Relaxed structures from a DFT study of these cases:
- MoOCl4 adsorbed on bare C54-TiSi2(001)
- the reaction MoOCl4 → MoOCl2* + Cl* + Cl* (in which further bonds part too) on bare C54-TiSi2(001)

They can include metastable forms and reference structures, such as a clean host or a free molecule. Learned potentials proposed many of the starting structures, and made any amorphous part.

A slab (Cl4MoOSi64Ti32), relaxed in r2SCAN+rVV10 with the first 48 atoms held:
102
Lattice="12.5473 0 0 -1.763 12.492 0 0 0 25" pbc="T T F"
Si 4.962 0.254 6
Ti 2.242 0.781 6
Si 12.07 1.307 6
Si 9.447 1.816 6
Ti 6.727 2.342 6
Si 4.008 2.869 6
Si 1.384 3.377 6
Ti 11.212 3.904 6
Si 8.493 4.43 6
Si 5.869 4.939 6
Ti 3.15 5.465 6
Si 0.43 5.992 6
Si 10.354 6.5 6
Ti 7.634 7.027 6
Si 4.915 7.553 6
Si 2.292 8.062 6
Ti -0.428 8.588 6
Si 9.4 9.115 6
Si 6.776 9.623 6
Ti 4.057 10.15 6
Si 1.338 10.676 6
Si -1.286 11.184 6
Ti 8.542 11.711 6
Si 5.822 12.238 6
Ti 0 0 8.127
Si 9.828 0.527 8.127
Si 7.204 1.035 8.127
Ti 4.485 1.562 8.127
Si 1.765 2.088 8.127
Si 11.689 2.596 8.127
Ti 8.97 3.123 8.127
Si 6.25 3.65 8.127
Si 3.627 4.158 8.127
Ti 0.907 4.684 8.127
Si 10.735 5.211 8.127
Si 8.112 5.719 8.127
Ti 5.392 6.246 8.127
Si 2.673 6.773 8.127
Si 0.049 7.281 8.127
Ti 9.877 7.808 8.127
Si 7.158 8.334 8.127
Si 4.534 8.842 8.127
Ti 1.814 9.369 8.127
Si -0.905 9.896 8.127
Si 9.019 10.404 8.127
Ti 6.299 10.93 8.127
Si 3.58 11.457 8.127
Si 0.956 11.965 8.127
Si 5.403 2.608 10.239
Ti 7.19 4.678 10.247
Si 8.969 6.752 10.244
Ti 0.025 10.933 10.239
Ti 6.278 0.006 10.32
Si 3.571 0.491 10.285
Si 0.956 0.974 10.285
Ti 10.786 1.566 10.273
Si 8.048 2.088 10.319
Ti 2.688 3.114 10.335
Si -0.006 3.631 10.261
Si 9.895 4.147 10.263
Si 4.47 5.211 10.255
Si 1.821 5.734 10.261
Ti -0.869 6.256 10.339
Si 6.314 7.259 10.312
Ti 3.584 7.799 10.29
Si 0.857 8.399 10.287
Si 10.787 8.883 10.287
Ti 8.084 9.356 10.311
Si 5.413 9.865 10.272
Si 2.735 10.423 10.266
Si 9.852 11.451 10.274
Si 7.195 12.014 10.274
Si 11.265 0.179 12.332
Si 5.787 1.501 12.322
Si 8.576 7.865 12.323
Si 3.066 9.206 12.321
Si 7.615 10.771 12.326
Si 4.948 11.022 12.343
Si 3.221 1.664 12.381
Ti 0.509 2.291 12.369
Si 10.248 2.967 12.351
Si 7.615 3.444 12.432
Ti 4.902 3.895 12.39
Si 2.17 4.615 12.394
Si -0.355 4.75 12.393
Ti 9.444 5.448 12.394
Si 6.726 5.924 12.432
Si 4.159 6.373 12.35
Ti 1.309 7.077 12.364
Si 11.14 7.719 12.389
Ti 5.854 8.619 12.503
Si 0.439 9.738 12.466
Ti 10.243 10.181 12.543
Ti 2.347 11.694 12.535
Si -0.401 12.135 12.456
Ti 8.504 0.695 12.617
O 8.452 0.431 14.412
Mo 6.318 11.05 14.434
Cl 8.801 10.305 14.71
Cl 3.776 11.67 14.693
Cl 5.735 8.621 14.849
Cl 6.345 11.172 16.805

A slab (Cl4MoOSi64Ti32), relaxed in r2SCAN+rVV10 with the first 48 atoms held:
102
Lattice="12.5473 0 0 -1.763 12.492 0 0 0 25" pbc="T T F"
Si 4.962 0.254 6
Ti 2.242 0.781 6
Si 12.07 1.307 6
Si 9.447 1.816 6
Ti 6.727 2.342 6
Si 4.008 2.869 6
Si 1.384 3.377 6
Ti 11.212 3.904 6
Si 8.493 4.43 6
Si 5.869 4.939 6
Ti 3.15 5.465 6
Si 0.43 5.992 6
Si 10.354 6.5 6
Ti 7.634 7.027 6
Si 4.915 7.553 6
Si 2.292 8.062 6
Ti -0.428 8.588 6
Si 9.4 9.115 6
Si 6.776 9.623 6
Ti 4.057 10.15 6
Si 1.338 10.676 6
Si -1.286 11.184 6
Ti 8.542 11.711 6
Si 5.822 12.238 6
Ti 0 0 8.127
Si 9.828 0.527 8.127
Si 7.204 1.035 8.127
Ti 4.485 1.562 8.127
Si 1.765 2.088 8.127
Si 11.689 2.596 8.127
Ti 8.97 3.123 8.127
Si 6.25 3.65 8.127
Si 3.627 4.158 8.127
Ti 0.907 4.684 8.127
Si 10.735 5.211 8.127
Si 8.112 5.719 8.127
Ti 5.392 6.246 8.127
Si 2.673 6.773 8.127
Si 0.049 7.281 8.127
Ti 9.877 7.808 8.127
Si 7.158 8.334 8.127
Si 4.534 8.842 8.127
Ti 1.814 9.369 8.127
Si -0.905 9.896 8.127
Si 9.019 10.404 8.127
Ti 6.299 10.93 8.127
Si 3.58 11.457 8.127
Si 0.956 11.965 8.127
Si 0.884 1.052 10.243
Si 1.864 5.713 10.248
Ti 11.654 6.267 10.229
Si 6.3 7.315 10.234
Si 0.915 8.298 10.228
Ti 8.088 9.382 10.238
Si 9.86 11.437 10.239
Si 3.565 0.48 10.263
Si 8.02 2.069 10.288
Si 5.443 2.557 10.338
Ti 2.677 3.119 10.3
Si -0.016 3.718 10.283
Si 9.877 4.204 10.255
Ti 7.202 4.688 10.335
Si 4.491 5.154 10.312
Si 8.928 6.83 10.272
Ti 3.62 7.781 10.308
Si 10.821 8.811 10.28
Si 5.353 9.916 10.274
Si 2.732 10.419 10.282
Ti 0.003 10.927 10.334
Si 7.226 11.937 10.324
Ti 4.519 12.474 10.273
Ti 10.747 1.59 10.364
Si 3.156 1.651 12.321
Si 6.726 6.211 12.298
Si 0.508 9.395 12.306
Si 11.181 0.012 12.351
Ti 0.431 2.397 12.351
Si 10.416 3.203 12.405
Si 2.128 4.547 12.356
Ti 9.457 5.596 12.375
Si 4.145 6.325 12.415
Ti 1.441 7.033 12.389
Si 11.284 7.498 12.429
Si 8.549 8.171 12.428
Ti 5.8 8.601 12.4
Si 3.101 9.206 12.353
Ti 10.385 10.122 12.379
Si 5.037 11.135 12.384
Si -0.591 12.434 12.35
Ti 8.469 0.798 12.515
Si 5.687 1.094 12.476
Si 7.96 3.389 12.477
Si -0.414 5.097 12.452
Si 7.665 10.506 12.496
Ti 5.094 3.837 12.588
Ti 2.143 11.655 12.566
O 6.929 3.834 13.775
Mo 6.689 1.951 14.415
Cl 8.934 1.06 14.832
Cl 4.46 3.111 14.819
Cl 1.703 11.486 14.78
Cl 6.147 0.754 16.301

A slab (Cl4MoOSi64Ti32), relaxed in r2SCAN+rVV10 with the first 48 atoms held:
102
Lattice="12.5473 0 0 -1.763 12.492 0 0 0 25" pbc="T T F"
Si 4.962 0.254 6
Ti 2.242 0.781 6
Si 12.07 1.307 6
Si 9.447 1.816 6
Ti 6.727 2.342 6
Si 4.008 2.869 6
Si 1.384 3.377 6
Ti 11.212 3.904 6
Si 8.493 4.43 6
Si 5.869 4.939 6
Ti 3.15 5.465 6
Si 0.43 5.992 6
Si 10.354 6.5 6
Ti 7.634 7.027 6
Si 4.915 7.553 6
Si 2.292 8.062 6
Ti -0.428 8.588 6
Si 9.4 9.115 6
Si 6.776 9.623 6
Ti 4.057 10.15 6
Si 1.338 10.676 6
Si -1.286 11.184 6
Ti 8.542 11.711 6
Si 5.822 12.238 6
Ti 0 0 8.127
Si 9.828 0.527 8.127
Si 7.204 1.035 8.127
Ti 4.485 1.562 8.127
Si 1.765 2.088 8.127
Si 11.689 2.596 8.127
Ti 8.97 3.123 8.127
Si 6.25 3.65 8.127
Si 3.627 4.158 8.127
Ti 0.907 4.684 8.127
Si 10.735 5.211 8.127
Si 8.112 5.719 8.127
Ti 5.392 6.246 8.127
Si 2.673 6.773 8.127
Si 0.049 7.281 8.127
Ti 9.877 7.808 8.127
Si 7.158 8.334 8.127
Si 4.534 8.842 8.127
Ti 1.814 9.369 8.127
Si -0.905 9.896 8.127
Si 9.019 10.404 8.127
Ti 6.299 10.93 8.127
Si 3.58 11.457 8.127
Si 0.956 11.965 8.127
Ti 6.258 0.013 10.226
Si 0.895 1.085 10.24
Ti 2.691 3.115 10.23
Si 4.484 5.151 10.231
Ti -0.855 6.239 10.228
Si 0.923 8.309 10.237
Si 2.727 10.428 10.25
Si 3.534 0.572 10.281
Ti 10.749 1.574 10.315
Si 8.058 2.076 10.255
Si 5.421 2.566 10.271
Si -0.054 3.683 10.281
Si 9.885 4.198 10.292
Ti 7.17 4.681 10.328
Si 1.847 5.667 10.279
Si 8.955 6.759 10.283
Si 6.325 7.266 10.32
Ti 3.596 7.802 10.348
Si 10.828 8.818 10.304
Ti 8.097 9.396 10.289
Si 5.374 9.942 10.34
Ti 0.034 10.939 10.346
Si 9.871 11.425 10.293
Si 7.233 11.944 10.273
Si 1.282 0 12.332
Si 4.087 6.215 12.332
Si 8.776 8.084 12.315
Si 0.6 9.414 12.335
Si 11.252 0.108 12.379
Ti 8.567 0.752 12.385
Si 5.805 1.254 12.407
Si 3.123 1.888 12.421
Ti 0.382 2.382 12.406
Si 10.211 3.013 12.381
Si 7.659 3.195 12.351
Ti 4.961 3.841 12.389
Si 2.227 4.33 12.426
Si -0.394 4.991 12.391
Ti 1.416 6.985 12.368
Si 11.303 7.494 12.405
Si 3.12 9.348 12.358
Si 4.963 11.382 12.441
Ti 2.213 11.754 12.378
Ti 9.373 5.535 12.547
Si 6.61 6.04 12.516
Ti 5.799 8.587 12.527
Ti 10.484 10.171 12.558
Si 7.519 10.647 12.561
O 7.038 9.564 13.78
Mo 7.611 7.494 14.294
Cl 5.212 7.748 14.805
Cl 10.788 10.259 14.784
Cl 9.034 5.558 14.91
Cl 8.167 8.305 16.411

A slab (Cl4MoOSi64Ti32), relaxed in r2SCAN+rVV10 with the first 48 atoms held:
102
Lattice="12.5473 0 0 -1.763 12.492 0 0 0 25" pbc="T T F"
Si 4.962 0.254 6
Ti 2.242 0.781 6
Si 12.07 1.307 6
Si 9.447 1.816 6
Ti 6.727 2.342 6
Si 4.008 2.869 6
Si 1.384 3.377 6
Ti 11.212 3.904 6
Si 8.493 4.43 6
Si 5.869 4.939 6
Ti 3.15 5.465 6
Si 0.43 5.992 6
Si 10.354 6.5 6
Ti 7.634 7.027 6
Si 4.915 7.553 6
Si 2.292 8.062 6
Ti -0.428 8.588 6
Si 9.4 9.115 6
Si 6.776 9.623 6
Ti 4.057 10.15 6
Si 1.338 10.676 6
Si -1.286 11.184 6
Ti 8.542 11.711 6
Si 5.822 12.238 6
Ti 0 0 8.127
Si 9.828 0.527 8.127
Si 7.204 1.035 8.127
Ti 4.485 1.562 8.127
Si 1.765 2.088 8.127
Si 11.689 2.596 8.127
Ti 8.97 3.123 8.127
Si 6.25 3.65 8.127
Si 3.627 4.158 8.127
Ti 0.907 4.684 8.127
Si 10.735 5.211 8.127
Si 8.112 5.719 8.127
Ti 5.392 6.246 8.127
Si 2.673 6.773 8.127
Si 0.049 7.281 8.127
Ti 9.877 7.808 8.127
Si 7.158 8.334 8.127
Si 4.534 8.842 8.127
Ti 1.814 9.369 8.127
Si -0.905 9.896 8.127
Si 9.019 10.404 8.127
Ti 6.299 10.93 8.127
Si 3.58 11.457 8.127
Si 0.956 11.965 8.127
Si 3.573 0.502 10.238
Ti 11.636 6.262 10.242
Si 6.294 7.328 10.238
Ti 8.093 9.379 10.242
Ti 4.527 12.47 10.23
Si 0.913 1.057 10.294
Ti 10.745 1.567 10.34
Si 8.044 2.067 10.258
Ti 2.699 3.106 10.333
Si -0.031 3.679 10.298
Si 9.868 4.182 10.25
Si 4.46 5.186 10.292
Si 1.84 5.733 10.298
Si 8.926 6.826 10.281
Ti 3.617 7.811 10.256
Si 0.895 8.291 10.275
Si 10.828 8.823 10.277
Si 5.367 9.92 10.276
Si 2.744 10.391 10.251
Ti 0.029 10.917 10.313
Si 9.867 11.435 10.258
Si 7.255 11.922 10.281
Si 5.403 2.554 10.389
Ti 7.179 4.687 10.358
Si 6.644 6.218 12.339
Si 4.084 6.444 12.315
Si 11.307 0.084 12.368
Ti 8.571 0.739 12.382
Si 3.164 1.644 12.422
Si 7.597 3.129 12.387
Si 10.178 3.064 12.357
Si 2.168 4.477 12.402
Si -0.446 4.975 12.354
Ti 9.347 5.504 12.373
Si 11.131 7.55 12.388
Si 8.546 8.165 12.438
Ti 5.801 8.619 12.4
Si 3.115 9.208 12.351
Si 0.549 9.459 12.365
Ti 10.399 10.138 12.408
Si 7.643 10.605 12.428
Si 4.979 11.213 12.397
Ti 2.252 11.685 12.361
Si -0.457 12.367 12.395
Si 5.835 1.073 12.477
Ti 0.419 2.415 12.544
Ti 4.799 3.912 12.639
Ti 1.377 6.977 12.561
O 3.603 2.445 13.87
Mo 2.664 3.824 14.8
Cl 1.728 6.204 14.843
Cl 0.588 2.486 14.91
Cl 5.003 4.604 14.976
Cl 2.481 4.065 17.102

A slab (Cl4MoOSi64Ti32), relaxed in r2SCAN+rVV10 with the first 48 atoms held:
102
Lattice="12.5473 0 0 -1.763 12.492 0 0 0 25" pbc="T T F"
Si 4.962 0.254 6
Ti 2.242 0.781 6
Si 12.07 1.307 6
Si 9.447 1.816 6
Ti 6.727 2.342 6
Si 4.008 2.869 6
Si 1.384 3.377 6
Ti 11.212 3.904 6
Si 8.493 4.43 6
Si 5.869 4.939 6
Ti 3.15 5.465 6
Si 0.43 5.992 6
Si 10.354 6.5 6
Ti 7.634 7.027 6
Si 4.915 7.553 6
Si 2.292 8.062 6
Ti -0.428 8.588 6
Si 9.4 9.115 6
Si 6.776 9.623 6
Ti 4.057 10.15 6
Si 1.338 10.676 6
Si -1.286 11.184 6
Ti 8.542 11.711 6
Si 5.822 12.238 6
Ti 0 0 8.127
Si 9.828 0.527 8.127
Si 7.204 1.035 8.127
Ti 4.485 1.562 8.127
Si 1.765 2.088 8.127
Si 11.689 2.596 8.127
Ti 8.97 3.123 8.127
Si 6.25 3.65 8.127
Si 3.627 4.158 8.127
Ti 0.907 4.684 8.127
Si 10.735 5.211 8.127
Si 8.112 5.719 8.127
Ti 5.392 6.246 8.127
Si 2.673 6.773 8.127
Si 0.049 7.281 8.127
Ti 9.877 7.808 8.127
Si 7.158 8.334 8.127
Si 4.534 8.842 8.127
Ti 1.814 9.369 8.127
Si -0.905 9.896 8.127
Si 9.019 10.404 8.127
Ti 6.299 10.93 8.127
Si 3.58 11.457 8.127
Si 0.956 11.965 8.127
Ti 6.267 -0.001 10.224
Si 3.552 0.534 10.25
Si 0.902 1.069 10.245
Ti -0.871 6.25 10.224
Si 0.904 8.325 10.239
Si 2.736 10.419 10.247
Ti 10.759 1.578 10.316
Si 8.055 2.069 10.252
Si 5.419 2.577 10.309
Ti 2.674 3.121 10.286
Si -0.054 3.698 10.281
Si 9.878 4.19 10.297
Ti 7.176 4.674 10.341
Si 4.484 5.137 10.256
Si 1.842 5.709 10.252
Si 8.946 6.752 10.27
Si 6.314 7.285 10.308
Ti 3.596 7.808 10.317
Si 10.829 8.822 10.307
Ti 8.102 9.396 10.281
Si 5.367 9.929 10.329
Ti 0.026 10.936 10.334
Si 9.868 11.424 10.291
Si 7.233 11.939 10.271
Si 3.213 1.708 12.337
Si 7.688 3.175 12.347
Si 4.079 6.261 12.319
Si 8.845 8.08 12.277
Si 3.11 9.312 12.347
Si 0.589 9.448 12.334
Si -0.51 12.462 12.344
Si 11.226 0.107 12.377
Ti 8.548 0.728 12.387
Si 5.846 1.218 12.411
Ti 0.405 2.388 12.384
Si 10.244 3.003 12.397
Si 2.107 4.513 12.359
Si -0.456 5.021 12.41
Ti 1.397 7.018 12.372
Si 11.332 7.472 12.427
Si 4.964 11.325 12.425
Ti 2.238 11.736 12.378
Ti 9.364 5.532 12.537
Si 6.606 6.07 12.478
Ti 5.754 8.568 12.519
Ti 4.946 3.847 12.573
Ti 10.472 10.184 12.566
Si 7.491 10.615 12.553
O 7.062 9.492 13.772
Mo 7.626 7.441 14.173
Cl 5 3.813 14.829
Cl 10.559 10.152 14.835
Cl 5.313 7.72 14.914
Cl 9.079 5.698 14.973

A slab (Cl4MoOSi64Ti32), relaxed in r2SCAN+rVV10 with the first 48 atoms held:
102
Lattice="12.5473 0 0 -1.763 12.492 0 0 0 25" pbc="T T F"
Si 4.962 0.254 6
Ti 2.242 0.781 6
Si 12.07 1.307 6
Si 9.447 1.816 6
Ti 6.727 2.342 6
Si 4.008 2.869 6
Si 1.384 3.377 6
Ti 11.212 3.904 6
Si 8.493 4.43 6
Si 5.869 4.939 6
Ti 3.15 5.465 6
Si 0.43 5.992 6
Si 10.354 6.5 6
Ti 7.634 7.027 6
Si 4.915 7.553 6
Si 2.292 8.062 6
Ti -0.428 8.588 6
Si 9.4 9.115 6
Si 6.776 9.623 6
Ti 4.057 10.15 6
Si 1.338 10.676 6
Si -1.286 11.184 6
Ti 8.542 11.711 6
Si 5.822 12.238 6
Ti 0 0 8.127
Si 9.828 0.527 8.127
Si 7.204 1.035 8.127
Ti 4.485 1.562 8.127
Si 1.765 2.088 8.127
Si 11.689 2.596 8.127
Ti 8.97 3.123 8.127
Si 6.25 3.65 8.127
Si 3.627 4.158 8.127
Ti 0.907 4.684 8.127
Si 10.735 5.211 8.127
Si 8.112 5.719 8.127
Ti 5.392 6.246 8.127
Si 2.673 6.773 8.127
Si 0.049 7.281 8.127
Ti 9.877 7.808 8.127
Si 7.158 8.334 8.127
Si 4.534 8.842 8.127
Ti 1.814 9.369 8.127
Si -0.905 9.896 8.127
Si 9.019 10.404 8.127
Ti 6.299 10.93 8.127
Si 3.58 11.457 8.127
Si 0.956 11.965 8.127
Ti 6.234 0.074 10.219
Si 5.389 2.641 10.224
Ti 7.189 4.685 10.24
Si 4.481 5.197 10.24
Si 5.447 9.826 10.237
Si 3.541 0.513 10.291
Si 0.935 1.046 10.262
Ti 10.744 1.56 10.258
Si 8.012 2.122 10.308
Ti 2.69 3.11 10.315
Si -0.034 3.627 10.257
Si 9.912 4.118 10.296
Si 1.832 5.712 10.262
Ti -0.868 6.236 10.318
Si 8.97 6.741 10.252
Si 6.346 7.235 10.309
Si 0.896 8.345 10.255
Si 10.79 8.836 10.253
Ti 8.12 9.368 10.339
Si 2.729 10.411 10.334
Ti -0.007 10.937 10.324
Si 9.829 11.507 10.296
Si 7.198 11.977 10.306
Ti 3.603 7.805 10.351
Si 4.946 11.212 12.11
Si 5.739 1.48 12.272
Si 4.121 6.326 12.342
Si 8.658 7.876 12.344
Si 3.171 1.66 12.394
Ti 0.445 2.341 12.42
Si 7.618 3.451 12.41
Ti 4.903 3.892 12.382
Si 2.138 4.539 12.389
Si -0.395 4.788 12.369
Ti 9.459 5.426 12.407
Si 6.697 5.9 12.436
Ti 1.343 7.019 12.361
Si 11.193 7.72 12.384
Si 0.604 9.494 12.366
Ti 10.341 10.182 12.357
Si -0.609 12.366 12.369
Si 11.106 0.356 12.497
Ti 8.425 0.81 12.545
Si 10.258 2.761 12.454
Ti 5.89 8.61 12.489
Si 3.157 9.205 12.483
Si 7.729 10.755 12.562
Ti 2.341 11.695 12.556
O 6.81 9.924 13.724
Mo 4.694 10.338 14.279
Cl 4.817 7.901 14.629
Cl 7.443 0.325 14.659
Cl 2.495 11.404 14.914
Cl 5.305 10.33 16.567

A slab (Cl4MoOSi64Ti32, net moment 1.4 μB), relaxed in r2SCAN+rVV10 with the first 48 atoms held:
102
Lattice="12.5473 0 0 -1.763 12.492 0 0 0 25" pbc="T T F"
Si 4.962 0.254 6
Ti 2.242 0.781 6
Si 12.07 1.307 6
Si 9.447 1.816 6
Ti 6.727 2.342 6
Si 4.008 2.869 6
Si 1.384 3.377 6
Ti 11.212 3.904 6
Si 8.493 4.43 6
Si 5.869 4.939 6
Ti 3.15 5.465 6
Si 0.43 5.992 6
Si 10.354 6.5 6
Ti 7.634 7.027 6
Si 4.915 7.553 6
Si 2.292 8.062 6
Ti -0.428 8.588 6
Si 9.4 9.115 6
Si 6.776 9.623 6
Ti 4.057 10.15 6
Si 1.338 10.676 6
Si -1.286 11.184 6
Ti 8.542 11.711 6
Si 5.822 12.238 6
Ti 0 0 8.127
Si 9.828 0.527 8.127
Si 7.204 1.035 8.127
Ti 4.485 1.562 8.127
Si 1.765 2.088 8.127
Si 11.689 2.596 8.127
Ti 8.97 3.123 8.127
Si 6.25 3.65 8.127
Si 3.627 4.158 8.127
Ti 0.907 4.684 8.127
Si 10.735 5.211 8.127
Si 8.112 5.719 8.127
Ti 5.392 6.246 8.127
Si 2.673 6.773 8.127
Si 0.049 7.281 8.127
Ti 9.877 7.808 8.127
Si 7.158 8.334 8.127
Si 4.534 8.842 8.127
Ti 1.814 9.369 8.127
Si -0.905 9.896 8.127
Si 9.019 10.404 8.127
Ti 6.299 10.93 8.127
Si 3.58 11.457 8.127
Si 0.956 11.965 8.127
Si 5.402 2.61 10.238
Ti 7.187 4.681 10.244
Si 8.969 6.752 10.242
Ti 0.026 10.931 10.239
Ti 6.276 0.006 10.322
Si 3.569 0.494 10.286
Si 0.954 0.973 10.287
Ti 10.788 1.565 10.279
Si 8.042 2.094 10.316
Ti 2.687 3.113 10.33
Si -0.007 3.634 10.261
Si 9.893 4.153 10.26
Si 4.47 5.209 10.254
Si 1.822 5.733 10.261
Ti -0.868 6.255 10.331
Si 6.315 7.258 10.31
Ti 3.583 7.798 10.29
Si 0.858 8.397 10.288
Si 10.79 8.878 10.287
Ti 8.081 9.359 10.315
Si 5.412 9.874 10.278
Si 2.732 10.426 10.266
Si 9.861 11.44 10.271
Si 7.195 12.011 10.278
Si 11.271 0.156 12.322
Si 5.788 1.498 12.317
Si 10.257 2.985 12.348
Si 4.154 6.369 12.348
Si 8.575 7.867 12.318
Si 3.077 9.215 12.319
Si 7.621 10.78 12.342
Si 3.217 1.671 12.381
Ti 0.501 2.292 12.371
Si 7.623 3.448 12.426
Ti 4.903 3.894 12.392
Si 2.174 4.605 12.392
Si -0.35 4.765 12.389
Ti 9.443 5.454 12.394
Si 6.726 5.93 12.426
Ti 1.32 7.078 12.366
Si 11.146 7.705 12.384
Si 4.95 11.028 12.359
Ti 5.855 8.609 12.495
Si 0.447 9.733 12.461
Ti 2.341 11.698 12.541
Si -0.405 12.135 12.455
Ti 8.518 0.738 12.634
Ti 10.251 10.17 12.554
O 8.464 0.468 14.386
Mo 6.316 11.032 14.461
Cl 8.858 10.269 14.71
Cl 3.746 11.709 14.685
Cl 5.769 8.584 14.841
Cl 6.341 11.164 16.815
